Relaxed structures: Fm-3m Au(111) on Ima2 Ca2Al2O5(010)

10 cells of Au(111) on 1 of Ca2Al2O5(010), with [1-21] along [001]; the film is strained by +3.5% and −1.1% in the plane and −1.7% along its normal. The learned potential PET-MAD placed the film on the substrate, for up to three pairs of terminations. DFT then relaxed up to 6 Å on each side of the interface, with the rest of the substrate held and the rest of the film rigid, and the same atoms of each slab alone.

The interface (Al28Au50Ca28O70), relaxed in r2SCAN+rVV10:
176
Lattice="5.2142 0 0 0 14.3772 0 0 0 43.2" pbc="T T F"
O 1.18 7.242 6.727
O 1.181 14.325 6.728
O 0.648 10.782 7.073
O 2.862 2.013 7.472
O 2.862 5.177 7.465
Al 2.284 10.78 7.502
Ca 5.212 1.569 7.6
Ca 5.211 5.621 7.588
Ca 5.213 8.822 7.813
Ca 5.213 12.743 7.812
Al 2.467 0.213 7.892
Al 2.467 6.979 7.891
O 2.881 9.244 7.997
O 2.881 12.314 8
Al 2.478 3.597 8.126
O 0.705 3.598 8.474
O 3.99 0.144 8.992
O 3.99 7.039 8.994
O 1.393 0.234 9.3
O 1.393 6.954 9.3
O 3.278 3.597 9.718
Al 5.033 3.596 10.052
O 0.16 9.209 10.162
O 0.159 12.358 10.162
Ca 2.641 8.728 10.311
Ca 2.642 12.837 10.31
Al 0.059 7.196 10.487
Al 0.059 14.366 10.488
Ca 2.648 1.59 10.652
Ca 2.646 5.601 10.653
O 0.1 2.046 10.798
O 0.103 5.143 10.803
Al 5.027 10.783 10.859
O 3.263 10.783 11.203
O 3.935 7.336 11.773
O 3.934 14.229 11.772
O 1.328 7.34 11.889
O 1.328 14.226 11.889
O 0.645 10.783 12.443
Al 2.401 10.783 12.774
O 2.733 2.027 12.88
O 2.733 5.162 12.88
Ca 0.016 1.544 13.048
Ca 0.016 5.645 13.048
Al 2.657 0 13.176
Al 2.657 7.189 13.176
Ca 0.016 8.732 13.304
Ca 0.016 12.834 13.304
O 2.733 9.216 13.471
O 2.733 12.35 13.471
Al 2.401 3.594 13.577
O 0.645 3.594 13.908
O 1.347 0.146 14.511
O 3.955 0.146 14.536
O 1.347 7.043 14.511
O 3.955 7.043 14.536
O 3.252 3.594 15.139
Al 5.008 3.594 15.47
O 0.126 9.216 15.576
O 0.126 12.35 15.576
Ca 2.623 8.732 15.743
Ca 2.623 12.834 15.743
Al 0.05 0 15.871
Al 0.05 7.189 15.871
Ca 2.623 1.544 15.999
Ca 2.623 5.645 15.999
O 0.126 2.027 16.167
O 0.126 5.162 16.167
Al 5.008 10.783 16.273
O 3.252 10.783 16.604
O 1.347 7.335 17.232
O 3.955 7.335 17.206
O 1.347 14.231 17.232
O 3.955 14.231 17.206
O 0.645 10.783 17.834
Al 2.401 10.783 18.166
O 2.733 2.027 18.271
O 2.733 5.162 18.271
Ca 0.016 1.544 18.439
Ca 0.016 5.645 18.439
Al 2.657 0 18.567
Al 2.657 7.189 18.567
Ca 0.016 8.732 18.695
Ca 0.016 12.834 18.695
O 2.733 9.216 18.862
O 2.733 12.35 18.862
Al 2.401 3.594 18.968
O 0.645 3.594 19.299
O 1.322 7.058 19.849
O 1.326 0.153 19.867
O 3.935 0.146 19.963
O 3.925 7.034 20.014
O 3.273 3.596 20.521
Al 5.028 3.613 20.877
O 0.124 12.311 20.934
O 0.058 9.216 20.964
Ca 2.661 8.788 21.057
Ca 2.631 12.812 21.103
Al 0.091 7.173 21.264
Al 0.045 14.351 21.262
Ca 2.633 1.558 21.419
Ca 2.678 5.579 21.532
O 0.143 2.047 21.585
O 0.185 5.186 21.573
Al 5.004 10.778 21.7
O 3.242 10.805 22.021
O 1.446 7.431 22.446
O 1.369 14.188 22.475
O 4.004 14.178 22.685
O 4.052 7.284 22.88
O 0.65 10.775 23.279
O 3.097 4.669 23.617
Al 2.42 10.85 23.608
O 2.849 1.774 23.821
Al 2.541 7.552 23.807
Al 2.493 14.276 23.839
Ca 5.202 1.638 23.855
Ca 0.025 5.413 23.924
O 2.823 9.267 24.239
O 2.771 12.447 24.223
Ca 5.154 12.767 24.225
Ca 0.008 8.802 24.326
Al 2.509 3.349 24.561
O 0.791 3.502 24.754
O 1.335 7.007 24.948
O 1.135 0.087 25.042
Au 3.578 2.609 26.907
Au 3.874 11.158 27.035
Au 1.169 0.988 27.079
Au 0.97 3.926 27.095
Au 3.74 5.442 27.052
Au 1.206 6.875 27.118
Au 3.82 8.313 27.127
Au 1.191 9.75 27.103
Au 1.245 12.491 27.13
Au 3.809 14.018 27.116
Au 4.663 1.128 29.368
Au 2.021 2.486 29.37
Au 4.611 3.945 29.414
Au 2.022 5.358 29.386
Au 4.681 6.807 29.406
Au 2.077 8.247 29.431
Au 2.153 11.129 29.438
Au 4.712 12.602 29.435
Au 2.084 14.015 29.437
Au 4.708 9.709 29.455
Au 2.975 1.071 31.725
Au 0.368 2.509 31.725
Au 2.975 3.947 31.725
Au 0.368 5.385 31.725
Au 2.975 6.822 31.725
Au 0.368 8.26 31.725
Au 2.975 9.698 31.725
Au 0.368 11.135 31.725
Au 2.975 12.573 31.725
Au 0.368 14.011 31.725
Au 1.252 1.067 34.051
Au 3.859 2.505 34.051
Au 1.252 3.942 34.051
Au 3.859 5.38 34.051
Au 1.252 6.818 34.051
Au 3.859 8.255 34.051
Au 1.252 9.693 34.051
Au 3.859 11.131 34.051
Au 1.252 12.569 34.051
Au 3.859 14.006 34.051
Au 4.742 1.067 36.429
Au 2.135 2.505 36.429
Au 4.742 3.943 36.429
Au 2.135 5.38 36.429
Au 4.742 6.818 36.429
Au 2.135 8.256 36.429
Au 4.742 9.694 36.429
Au 2.135 11.131 36.429
Au 4.742 12.569 36.429
Au 2.135 14.007 36.429

The strained slab of Fm-3m Au(111) alone (Au50), relaxed in r2SCAN+rVV10:
50
Lattice="5.2142 0 0 0 14.3772 0 0 0 23.04" pbc="T T F"
Au 1.187 1.087 6.882
Au 3.793 2.524 6.882
Au 1.186 3.963 6.882
Au 3.794 5.4 6.882
Au 1.188 6.838 6.881
Au 3.796 8.276 6.881
Au 1.189 9.713 6.882
Au 3.796 11.151 6.882
Au 1.19 12.589 6.882
Au 3.796 14.026 6.881
Au 4.692 1.088 9.217
Au 2.084 2.526 9.217
Au 4.691 3.964 9.217
Au 2.085 5.401 9.217
Au 4.693 6.839 9.217
Au 2.086 8.277 9.217
Au 4.693 9.715 9.217
Au 2.086 11.152 9.217
Au 4.693 12.59 9.217
Au 2.086 14.028 9.217
Au 2.975 1.089 11.52
Au 0.368 2.527 11.52
Au 2.975 3.965 11.52
Au 0.368 5.403 11.52
Au 2.975 6.84 11.52
Au 0.368 8.278 11.52
Au 2.975 9.716 11.52
Au 0.368 11.154 11.52
Au 2.975 12.591 11.52
Au 0.368 14.029 11.52
Au 1.252 1.085 13.845
Au 3.859 2.523 13.845
Au 1.252 3.96 13.845
Au 3.859 5.398 13.845
Au 1.252 6.836 13.845
Au 3.859 8.274 13.845
Au 1.252 9.711 13.845
Au 3.859 11.149 13.845
Au 1.252 12.587 13.845
Au 3.859 14.024 13.845
Au 4.742 1.085 16.224
Au 2.135 2.523 16.224
Au 4.742 3.961 16.224
Au 2.135 5.399 16.224
Au 4.742 6.836 16.224
Au 2.135 8.274 16.224
Au 4.742 9.712 16.224
Au 2.135 11.149 16.224
Au 4.742 12.587 16.224
Au 2.135 14.025 16.224
